Relaxed structures from a DFT study of a vacancy of O at the head-to-tail 90° domain wall on (101) in tetragonal PbTiO3

They can include metastable forms and reference structures, such as a clean host or a free molecule. Learned potentials proposed many of the starting structures, and made any amorphous part.

The defect with the wall at one place (O155Pb52Ti52, charge +2), relaxed in r2SCAN+rVV10:
259
Lattice="5.7218 7.7498 0 -5.7218 7.7498 0 3.587 -0.0001 37.0891" pbc="T T T"
O -4.154 5.813 0.421
O 1.567 5.813 0.415
O -4.156 9.689 0.418
O 1.566 9.687 0.418
O -1.286 1.937 0.476
O -1.285 5.813 0.475
O -1.286 9.689 0.476
O -1.284 13.563 0.474
O 0.158 3.876 1.845
O 0.158 7.75 1.845
O 5.881 7.751 1.845
O 0.159 11.625 1.845
Ti -0.027 1.939 2.117
Ti -0.027 5.813 2.117
Ti -0.027 9.687 2.117
Ti -0.025 13.563 2.117
Pb 2.74 3.876 2.249
Pb -2.982 7.751 2.249
Pb 2.74 7.75 2.249
Pb 2.74 11.625 2.25
O 1.506 1.939 3.291
O -1.354 5.813 3.301
O 1.506 5.813 3.29
O 4.368 5.813 3.3
O -1.353 9.688 3.301
O 1.506 9.688 3.291
O 4.368 9.688 3.301
O 1.506 13.563 3.291
O 2.823 3.876 4.709
O -2.899 7.751 4.709
O 2.823 7.751 4.709
O 2.823 11.625 4.709
Ti -3.149 5.813 4.98
Ti 2.573 5.813 4.979
Ti -3.149 9.688 4.98
Ti 2.573 9.688 4.98
Pb -0.403 3.876 5.089
Pb -0.403 7.751 5.089
Pb 5.318 7.751 5.089
Pb -0.403 11.625 5.089
O 1.265 1.939 6.16
O -1.589 5.813 6.154
O 1.265 5.813 6.16
O 4.133 5.813 6.153
O -1.589 9.688 6.153
O 1.265 9.688 6.16
O 4.132 9.688 6.153
O 1.265 13.563 6.16
O -0.281 3.876 7.579
O -0.281 7.75 7.579
O 5.442 7.751 7.579
O -0.28 11.625 7.579
Ti -0.54 1.938 7.834
Ti -0.541 5.813 7.834
Ti -0.54 9.688 7.834
Ti -0.54 13.563 7.834
Pb 2.2 3.876 7.943
Pb -3.522 7.751 7.942
Pb 2.2 7.75 7.943
Pb 2.2 11.625 7.942
O 1.032 1.938 9.013
O -1.845 5.813 9.022
O 1.031 5.813 9.014
O 3.878 5.813 9.022
O -1.844 9.688 9.022
O 1.032 9.688 9.013
O 3.878 9.688 9.022
O 1.032 13.563 9.013
O 2.344 3.876 10.44
O -3.378 7.751 10.44
O 2.344 7.75 10.44
O 2.344 11.625 10.44
Ti 2.094 1.938 10.684
Ti 2.093 5.813 10.684
Ti 2.094 9.688 10.684
Ti 2.094 13.563 10.682
Pb -0.896 3.875 10.781
Pb -0.896 7.751 10.781
Pb 4.825 7.751 10.782
Pb -0.897 11.625 10.782
O 0.789 1.938 11.884
O -2.056 5.813 11.864
O 0.79 5.813 11.887
O 3.665 5.813 11.864
O -2.057 9.688 11.864
O 0.789 9.688 11.884
O 3.665 9.688 11.864
O 0.79 13.563 11.884
O -0.728 3.876 13.275
O -0.728 7.75 13.275
O 4.993 7.751 13.275
O -0.729 11.625 13.275
Ti -0.92 5.813 13.527
Ti 4.801 5.813 13.528
Ti -0.917 9.687 13.528
Ti 4.804 9.689 13.528
Pb 1.817 3.876 13.591
Pb -3.905 7.75 13.586
Pb 1.818 7.75 13.591
Pb 1.816 11.627 13.586
O 0.597 1.938 14.684
O -2.274 5.813 14.738
O 0.592 5.813 14.692
O 3.448 5.813 14.741
O -2.273 9.688 14.74
O 0.597 9.688 14.684
O 3.449 9.688 14.74
O 0.594 13.563 14.686
O 1.984 3.875 16.111
O -3.741 7.75 16.106
O 1.984 7.751 16.111
O 1.981 11.626 16.106
Ti 2.182 1.935 16.323
Ti 2.179 5.813 16.331
Ti 2.182 9.691 16.323
Ti 2.179 13.563 16.326
Pb -0.572 3.89 16.432
Pb -0.572 7.737 16.432
Pb 5.15 7.751 16.424
Pb -0.572 11.626 16.424
O 0.625 1.939 17.525
O -2.235 5.813 17.545
O 0.629 5.813 17.541
O -2.235 9.685 17.549
O 0.625 9.687 17.525
O 3.486 9.691 17.549
O 0.624 13.563 17.531
O 3.487 5.813 17.551
O -0.71 3.882 18.946
O -0.71 7.744 18.946
O 4.994 7.751 18.943
O -0.728 11.625 18.943
Pb 2.523 3.854 19.226
Ti -0.451 5.813 19.198
Ti 5.248 5.813 19.162
Pb 2.523 7.772 19.226
Ti -0.466 9.68 19.152
Ti 5.256 9.696 19.152
Pb -3.189 7.734 19.255
Pb 2.533 11.642 19.255
O 0.819 1.921 20.377
O -2.035 5.813 20.371
O 0.86 5.813 20.409
O 3.661 5.813 20.368
O -2.039 9.693 20.369
O 0.819 9.705 20.377
O 3.683 9.683 20.369
O 0.81 13.563 20.387
O 2.337 3.886 21.776
O 2.337 7.74 21.776
O -3.389 7.756 21.78
O 2.333 11.619 21.78
Ti 2.505 5.813 21.927
Ti 2.605 1.954 22.005
Pb 5.623 7.841 22
Ti 2.604 9.672 22.005
Pb -0.099 11.535 22
Ti 2.576 13.563 22.033
Pb -0.175 3.873 22.139
Pb -0.175 7.753 22.139
O 1.008 1.946 23.189
O -1.835 5.813 23.212
O 1.013 5.813 23.192
O 3.895 5.813 23.217
O -1.836 9.692 23.225
O 1.008 9.68 23.19
O 3.886 9.684 23.225
O 1.021 13.563 23.245
Ti 5.231 5.813 24.47
O -0.328 3.874 24.61
O 5.456 7.718 24.65
O -0.328 7.752 24.61
O -0.265 11.657 24.65
Ti -0.075 5.813 24.871
Ti 5.657 9.641 24.855
Ti -0.065 9.735 24.855
Pb 2.791 3.789 25.048
Pb -2.747 7.784 24.965
Pb 2.79 7.837 25.047
Pb 2.975 11.592 24.965
O 1.249 1.959 26.036
O -1.665 5.813 26.049
O 1.246 5.813 26.039
O 4.152 5.813 26.04
O -1.643 9.677 26.021
O 1.249 9.667 26.036
O 4.079 9.699 26.021
O 2.824 3.864 27.463
O -2.914 7.715 27.452
O 2.824 7.762 27.463
O 2.807 11.661 27.452
Ti 3.072 1.908 27.75
Ti 3.092 5.813 27.74
Ti 3.072 9.718 27.75
Ti 3.158 13.563 27.823
Pb 0.355 3.871 27.899
Pb 0.355 7.755 27.899
Pb 6.02 7.788 27.918
Pb 0.299 11.588 27.918
O 1.519 13.563 28.847
O 1.517 1.92 28.9
O 1.544 5.813 28.912
O 4.4 5.813 28.908
O -1.319 9.685 28.894
O 1.517 9.706 28.9
O 4.402 9.691 28.894
O -1.266 5.813 28.985
O 5.966 7.75 30.309
O 0.244 11.626 30.309
O 0.275 3.867 30.353
O 0.275 7.759 30.353
Ti 0.507 5.813 30.635
Ti 6.214 5.813 30.608
Ti 0.5 9.682 30.647
Ti 6.222 9.693 30.647
Pb 3.464 3.883 30.773
Pb 3.464 7.743 30.773
Pb -2.247 7.756 30.799
Pb 3.475 11.62 30.799
O 1.831 1.923 31.793
O -1.036 5.813 31.808
O 1.836 5.813 31.791
O 4.678 5.813 31.782
O -1.045 9.694 31.794
O 1.83 9.703 31.793
O 4.677 9.681 31.794
O 1.824 13.563 31.753
O 3.388 3.876 33.219
O -2.328 7.749 33.224
O 3.388 7.75 33.219
O 3.394 11.626 33.224
Ti 3.625 1.942 33.52
Ti 3.624 5.813 33.511
Ti 3.625 9.684 33.52
Ti 3.637 13.563 33.522
Pb 0.884 3.878 33.641
Pb 0.884 7.748 33.641
Pb 6.604 7.746 33.64
Pb 0.882 11.629 33.64
O 2.077 1.938 34.668
O -0.765 5.813 34.69
O 2.077 5.813 34.666
O 4.951 5.813 34.673
O -0.769 9.692 34.681
O 2.077 9.688 34.668
O 4.953 9.684 34.681
O 2.076 13.563 34.661
O 0.766 3.875 36.083
O 6.488 7.75 36.08
O 0.766 7.751 36.083
O 0.766 11.626 36.08
Ti 0.935 5.813 36.383
Ti 6.66 5.813 36.38
Ti 0.937 9.688 36.382
Ti 6.658 9.688 36.382
Pb 3.907 3.878 36.477
Pb 3.907 7.748 36.477
Pb -1.815 7.753 36.479
Pb 3.907 11.623 36.479

The defect with the wall at one place (O155Pb52Ti52, charge +2), relaxed in r2SCAN+rVV10:
259
Lattice="5.7218 7.7498 0 -5.7218 7.7498 0 2.1353 -0.0001 37.0891" pbc="T T T"
O 1.061 1.941 0.417
O 1.061 5.813 0.414
O 1.061 9.685 0.417
O 1.058 13.563 0.415
O -1.801 5.813 0.482
O 3.928 5.813 0.466
O -1.795 9.688 0.473
O 3.927 9.688 0.473
O -0.334 3.876 1.842
O -0.334 7.75 1.842
O 5.389 7.752 1.839
O -0.332 11.624 1.839
Ti -0.533 1.942 2.063
Ti -0.537 5.813 2.065
Ti -0.533 9.684 2.063
Ti -0.526 13.563 2.053
Pb 2.227 3.878 2.156
Pb 2.227 7.748 2.156
Pb -3.495 7.751 2.172
Pb 2.227 11.625 2.172
O 1.017 1.929 3.267
O -1.828 5.813 3.304
O 1.02 5.813 3.251
O 3.883 5.813 3.266
O -1.842 9.687 3.283
O 1.017 9.696 3.266
O 3.88 9.689 3.283
O 1.024 13.563 3.262
O 2.352 3.871 4.671
O -3.359 7.748 4.692
O 2.352 7.755 4.671
O 2.363 11.628 4.692
Ti -3.628 5.813 4.912
Ti 2.077 5.813 4.894
Ti -3.621 9.696 4.898
Ti 2.101 9.68 4.898
Pb -0.887 3.897 5.026
Pb -0.887 7.729 5.026
Pb 4.833 7.761 4.957
Pb -0.889 11.615 4.957
O 0.82 1.914 6.131
O 0.798 5.813 6.109
O 3.659 5.813 6.068
O -2.048 9.679 6.109
O 0.82 9.712 6.131
O 3.674 9.697 6.109
O 0.796 13.563 6.11
O -2.067 5.813 6.162
O 5.003 7.742 7.493
O -0.719 11.633 7.493
O -0.729 3.869 7.571
O -0.729 7.757 7.571
Ti 4.676 5.813 7.68
Pb -3.975 7.832 7.749
Ti -0.989 9.705 7.743
Ti 4.733 9.671 7.743
Pb 1.747 11.544 7.749
Ti -1.026 5.813 7.824
Pb 1.746 3.902 7.887
Pb 1.745 7.724 7.887
O 3.41 5.813 8.907
O 0.539 13.563 8.923
O 0.61 1.87 8.961
O 0.582 5.813 8.955
O -2.282 9.694 8.955
O 3.44 9.682 8.955
O 0.609 9.756 8.961
O -2.269 5.813 9.095
O 1.871 3.878 10.368
O 1.871 7.748 10.368
Ti 1.574 13.563 10.385
O -3.674 7.684 10.484
O 2.047 11.692 10.483
Ti 1.702 1.902 10.61
Pb -1.18 3.709 10.641
Pb -1.18 7.918 10.641
Ti 1.702 9.724 10.61
Ti 1.599 5.813 10.653
Pb 4.381 7.707 10.739
Pb -1.341 11.669 10.74
O 0.384 1.931 11.792
O 0.221 5.813 11.783
O 3.196 5.813 11.799
O 3.277 9.634 11.752
O -2.445 9.742 11.752
O 0.384 9.695 11.793
O 0.459 13.563 11.784
O -1.268 3.934 13.073
O -1.268 7.692 13.073
O 4.549 7.751 13.211
O -1.173 11.625 13.211
Ti 4.323 5.813 13.499
Ti -1.372 9.675 13.454
Ti 4.349 9.701 13.454
Pb 1.483 3.79 13.639
Ti -1.188 5.813 13.554
Pb -4.337 7.702 13.587
Pb 1.483 7.837 13.639
Pb 1.385 11.674 13.587
O -2.715 5.813 14.492
O 0.144 2.007 14.629
O 0.143 9.62 14.629
O -2.722 9.703 14.601
O 3 9.674 14.601
O 0.156 13.563 14.644
O 0.164 5.813 14.718
O 3.007 5.813 14.667
O -4.277 7.758 16.048
O 1.445 11.619 16.048
O 1.487 3.879 16.07
O 1.487 7.747 16.07
Ti 1.216 1.935 16.358
Ti 1.265 5.813 16.416
Ti 1.216 9.691 16.358
Ti 1.207 13.563 16.353
Pb -1.762 3.871 16.5
Pb -1.762 7.755 16.5
Pb 3.988 7.764 16.507
Pb -1.734 11.612 16.507
O -0.105 1.942 17.517
O -2.942 5.813 17.48
O -0.078 5.813 17.549
O 2.792 5.813 17.541
O -2.951 9.679 17.506
O -0.105 9.684 17.517
O 2.771 9.697 17.506
O -0.096 13.563 17.526
O -1.673 3.877 18.934
O -1.673 7.749 18.934
O 4.05 7.754 18.952
O -1.672 11.622 18.952
Ti -1.899 5.813 19.234
Ti -1.907 9.688 19.243
Ti 3.815 9.688 19.243
Ti 3.822 5.813 19.261
Pb 0.835 3.873 19.373
Pb 0.835 7.753 19.373
Pb 6.565 7.752 19.372
Pb 0.843 11.624 19.372
O 2.482 1.934 20.401
O -0.369 5.813 20.401
O 2.486 5.813 20.415
O 5.364 5.813 20.401
O -0.366 9.682 20.396
O 2.482 9.692 20.401
O 5.356 9.694 20.396
O 2.484 13.563 20.386
O 0.943 3.875 21.815
O 0.943 7.751 21.816
O 6.663 7.75 21.81
O 0.941 11.626 21.81
Ti 0.77 1.938 22.114
Ti 0.773 5.813 22.116
Ti 0.77 9.688 22.114
Ti 0.77 13.563 22.116
Pb 3.526 3.873 22.211
Pb -2.193 7.749 22.207
Pb 3.526 7.753 22.211
Pb 3.529 11.627 22.207
O 2.275 1.937 23.236
O 2.275 5.813 23.241
O 2.275 9.689 23.236
O 2.278 13.563 23.232
O -0.596 5.813 23.296
O 5.125 5.813 23.297
O -0.598 9.688 23.295
O 5.124 9.688 23.295
O 3.675 3.875 24.665
O -2.046 7.75 24.663
O 3.675 7.751 24.665
O 3.675 11.626 24.663
Ti -1.86 5.813 24.937
Ti 3.86 5.813 24.939
Ti -1.861 9.687 24.938
Ti 3.861 9.689 24.938
Pb 1.098 3.876 25.071
Pb 1.098 7.75 25.071
Pb 6.82 7.751 25.071
Pb 1.098 11.625 25.071
O 2.325 1.937 26.11
O -0.537 5.813 26.123
O 2.325 5.813 26.111
O 5.184 5.813 26.123
O -0.537 9.687 26.122
O 2.325 9.689 26.11
O 5.185 9.689 26.122
O 2.324 13.563 26.108
O 1.002 3.876 27.528
O 1.002 7.75 27.528
O 6.723 7.75 27.527
O 1.001 11.625 27.527
Ti 1.247 1.938 27.8
Ti 1.247 5.813 27.8
Ti 1.247 9.688 27.8
Ti 1.247 13.563 27.799
Pb 4.224 3.876 27.91
Pb -1.498 7.75 27.911
Pb 4.224 7.75 27.91
Pb 4.224 11.626 27.911
O 2.555 1.938 28.98
O -0.313 5.813 28.974
O 2.555 5.813 28.98
O 5.409 5.813 28.973
O -0.313 9.688 28.973
O 2.555 9.688 28.98
O 5.409 9.688 28.973
O 2.555 13.563 28.979
O 4.092 3.875 30.397
O -1.63 7.75 30.397
O 4.092 7.751 30.397
O 4.092 11.626 30.397
Ti -1.374 5.813 30.654
Ti 4.348 5.813 30.653
Ti -1.374 9.688 30.654
Ti 4.348 9.688 30.653
Pb 1.608 3.875 30.764
Pb 1.608 7.751 30.764
Pb 7.33 7.75 30.764
Pb 1.608 11.626 30.764
O 2.776 1.938 31.832
O -0.071 5.813 31.843
O 2.776 5.813 31.832
O 5.652 5.813 31.84
O -0.071 9.688 31.842
O 2.776 9.688 31.833
O 5.651 9.688 31.842
O 2.776 13.563 31.832
O 1.457 3.876 33.258
O 1.457 7.75 33.258
O 7.179 7.751 33.257
O 1.458 11.625 33.257
Ti 1.705 1.938 33.503
Ti 1.705 5.813 33.503
Ti 1.705 9.688 33.503
Ti 1.705 13.563 33.503
Pb 4.696 3.874 33.601
Pb -1.025 7.75 33.604
Pb 4.696 7.752 33.601
Pb 4.696 11.626 33.604
O 3.008 1.938 34.705
O 0.135 5.813 34.687
O 3.009 5.813 34.703
O 5.854 5.813 34.68
O 0.133 9.687 34.683
O 3.008 9.688 34.705
O 5.855 9.689 34.683
O 3.009 13.563 34.704
O 4.522 3.875 36.092
O -1.201 7.75 36.095
O 4.521 7.751 36.092
O 4.521 11.626 36.095
Ti 4.712 5.813 36.344
Ti -1.01 9.687 36.348
Ti 4.712 9.689 36.348
Pb 1.981 3.876 36.412
Ti -1.012 5.813 36.35
Pb 1.981 7.749 36.412
Pb 7.7 7.753 36.413
Pb 1.979 11.622 36.413

The defect with the wall at one place (O155Pb52Ti52, charge +2), relaxed in r2SCAN+rVV10 with forces of up to 0.11 eV/Å left:
259
Lattice="5.7218 7.7498 0 -5.7218 7.7498 0 3.587 -0.0001 37.0891" pbc="T T T"
O -4.22 5.813 0.426
O 1.503 5.813 0.427
O -4.219 9.688 0.426
O 1.503 9.688 0.427
O -1.355 1.938 0.487
O -1.356 5.813 0.488
O -1.355 9.688 0.488
O -1.355 13.563 0.487
O 0.096 3.876 1.854
O 0.095 7.75 1.854
O 5.818 7.751 1.854
O 0.097 11.625 1.854
Ti -0.098 1.938 2.091
Ti -0.099 5.813 2.092
Ti -0.097 9.688 2.092
Ti -0.097 13.563 2.091
Pb 2.667 3.876 2.208
Pb -3.054 7.752 2.208
Pb 2.667 7.75 2.208
Pb 2.668 11.625 2.208
O 1.443 1.939 3.284
O -1.414 5.813 3.302
O 1.442 5.813 3.284
O 4.31 5.813 3.301
O -1.413 9.689 3.301
O 1.443 9.688 3.284
O 4.309 9.687 3.301
O 1.444 13.563 3.282
O 2.758 3.876 4.706
O -2.964 7.751 4.706
O 2.757 7.75 4.706
O 2.758 11.625 4.706
Ti -3.227 5.813 4.945
Ti 2.49 5.813 4.947
Ti -3.231 9.69 4.947
Ti 2.491 9.686 4.947
Pb -0.489 3.876 5.039
Pb -0.489 7.75 5.039
Pb 5.232 7.751 5.031
Pb -0.49 11.625 5.031
O 1.193 1.937 6.147
O -1.662 5.813 6.142
O 1.194 5.813 6.149
O 4.057 5.813 6.14
O -1.663 9.687 6.141
O 1.193 9.689 6.147
O 4.059 9.688 6.141
O 1.195 13.563 6.143
O -0.354 3.874 7.574
O -0.353 7.752 7.574
O 5.369 7.75 7.567
O -0.353 11.626 7.567
Ti -0.631 1.934 7.794
Ti -0.628 5.813 7.801
Ti -0.631 9.692 7.794
Ti -0.635 13.563 7.791
Pb 2.107 3.885 7.893
Pb 2.107 7.741 7.893
Pb -3.612 7.753 7.866
Pb 2.109 11.623 7.865
O 0.954 1.938 8.991
O -1.921 5.813 9.006
O 0.956 5.813 8.996
O 3.802 5.813 9.007
O -1.927 9.684 9.004
O 0.954 9.688 8.991
O 3.795 9.692 9.004
O 0.956 13.563 8.979
O 2.267 3.874 10.432
O -3.444 7.747 10.409
O 2.267 7.751 10.432
O 2.278 11.629 10.408
Ti 2.033 1.924 10.617
Ti 2.033 9.702 10.617
Ti 2.001 13.563 10.605
Pb -0.955 3.844 10.696
Ti 2.014 5.813 10.659
Pb 4.758 7.726 10.748
Pb -0.955 7.782 10.696
Pb -0.964 11.649 10.748
O -2.135 5.813 11.844
O -2.128 9.684 11.829
O 3.594 9.691 11.829
O 0.708 13.563 11.82
O 0.731 1.955 11.853
O 0.706 5.813 11.864
O 3.579 5.813 11.858
O 0.731 9.671 11.853
O -0.762 3.889 13.227
O -0.763 7.737 13.227
O 4.913 7.755 13.243
O -0.809 11.621 13.243
Pb 1.833 3.73 13.428
Ti -1.013 5.813 13.377
Pb 1.833 7.896 13.428
Ti 4.755 5.813 13.525
Ti -0.936 9.688 13.475
Ti 4.786 9.688 13.475
Pb -3.894 7.724 13.562
Pb 1.829 11.651 13.562
O 0.555 1.954 14.638
O 0.555 9.673 14.638
O 0.562 13.563 14.618
O -2.317 5.813 14.653
O 0.589 5.813 14.666
O -2.328 9.671 14.667
O 3.394 9.706 14.666
O 3.453 5.812 14.804
Ti 1.829 5.813 15.952
O -3.773 7.747 16.041
O 1.948 11.629 16.041
O 2.029 3.895 16.103
O 2.03 7.731 16.102
Ti 2.198 1.979 16.299
Ti 2.198 9.647 16.299
Ti 2.182 13.563 16.307
Pb 5.241 7.787 16.401
Pb -0.481 11.588 16.4
Pb -0.646 3.797 16.474
Pb -0.647 7.828 16.474
O 0.624 1.926 17.464
O -2.223 5.813 17.483
O 0.698 5.814 17.486
O -2.213 9.65 17.488
O 0.624 9.7 17.464
O 3.509 9.726 17.488
O 0.593 13.563 17.484
O -0.655 3.866 18.9
O 5.034 7.712 18.876
O -0.656 7.761 18.901
O -0.688 11.664 18.875
Ti -0.395 5.813 19.178
Ti -0.421 9.716 19.182
Ti 5.301 9.66 19.182
Pb 2.532 3.836 19.349
Ti 5.388 5.813 19.256
Pb -3.126 7.754 19.324
Pb 2.532 7.79 19.349
Pb 2.596 11.622 19.324
O 0.903 1.929 20.332
O -1.948 5.813 20.35
O 3.745 5.813 20.281
O -1.977 9.706 20.338
O 0.903 9.697 20.332
O 3.745 9.67 20.338
O 0.906 5.813 20.354
O 0.957 13.563 20.42
O 2.445 3.875 21.741
O 2.445 7.751 21.741
O -3.245 7.758 21.784
O 2.476 11.618 21.785
Ti 2.681 5.813 22.036
Ti 2.69 1.931 22.074
Ti 2.69 9.695 22.075
Ti 2.698 13.563 22.064
Pb -0.07 3.882 22.2
Pb -0.07 7.744 22.2
Pb 5.661 7.756 22.225
Pb -0.061 11.62 22.225
O 1.141 1.943 23.224
O -1.7 5.813 23.226
O 1.144 5.813 23.213
O 4.01 5.813 23.187
O -1.706 9.702 23.227
O 1.141 9.683 23.224
O 4.015 9.674 23.227
O 1.151 13.563 23.237
O -0.171 3.876 24.644
O 5.555 7.749 24.647
O -0.171 7.751 24.644
O -0.167 11.626 24.647
Ti 0.064 5.813 24.93
Ti 5.798 5.813 24.94
Ti 0.064 9.684 24.94
Ti 5.786 9.692 24.94
Pb 3.034 3.879 25.068
Pb -2.686 7.748 25.07
Pb 3.034 7.747 25.068
Pb 3.036 11.628 25.07
O 1.382 1.941 26.103
O -1.489 5.813 26.095
O 1.381 5.813 26.096
O 4.231 5.813 26.089
O -1.49 9.689 26.096
O 1.382 9.685 26.103
O 4.232 9.687 26.096
O 1.385 13.563 26.111
O 2.918 3.876 27.516
O 2.919 7.75 27.516
O -2.802 7.751 27.519
O 2.919 11.625 27.519
Ti 3.157 1.939 27.8
Ti 3.158 5.813 27.798
Ti 3.157 9.688 27.8
Ti 3.157 13.563 27.801
Pb 0.408 3.877 27.928
Pb 0.408 7.749 27.928
Pb 6.13 7.752 27.93
Pb 0.408 11.624 27.93
O 1.598 1.939 28.966
O -1.252 5.813 28.973
O 1.599 5.813 28.965
O 4.471 5.813 28.97
O -1.253 9.689 28.973
O 1.598 9.687 28.966
O 4.469 9.687 28.973
O 1.599 13.563 28.968
O 0.281 3.876 30.388
O 0.281 7.75 30.389
O 6.003 7.751 30.389
O 0.281 11.625 30.389
Ti 0.525 5.813 30.661
Ti 6.248 5.813 30.662
Ti 0.525 9.688 30.661
Ti 6.247 9.688 30.661
Pb 3.503 3.876 30.781
Pb -2.219 7.75 30.78
Pb 3.503 7.751 30.781
Pb 3.503 11.625 30.78
O 1.835 1.939 31.839
O -1.04 5.813 31.832
O 1.834 5.813 31.839
O 4.682 5.813 31.832
O -1.04 9.688 31.832
O 1.835 9.688 31.839
O 4.682 9.688 31.832
O 1.835 13.563 31.84
O 3.361 3.876 33.255
O -2.361 7.751 33.255
O 3.361 7.75 33.255
O 3.361 11.625 33.255
Ti 3.601 1.938 33.517
Ti 3.601 5.813 33.517
Ti 3.601 9.688 33.517
Ti 3.601 13.563 33.517
Pb 0.868 3.876 33.626
Pb 0.868 7.75 33.626
Pb 6.59 7.75 33.626
Pb 0.868 11.625 33.626
O 2.034 1.938 34.689
O -0.813 5.813 34.708
O 2.034 5.813 34.689
O 4.908 5.813 34.708
O -0.813 9.688 34.708
O 2.034 9.688 34.689
O 4.908 9.688 34.709
O 2.034 13.563 34.689
O 0.697 3.875 36.099
O 0.697 7.75 36.099
O 6.419 7.75 36.099
O 0.697 11.625 36.099
Pb 3.874 3.876 36.445
Ti 0.884 5.813 36.369
Ti 6.606 5.813 36.369
Pb -1.848 7.751 36.445
Pb 3.874 7.75 36.445
Ti 0.884 9.688 36.369
Ti 6.606 9.688 36.369
Pb 3.874 11.625 36.445
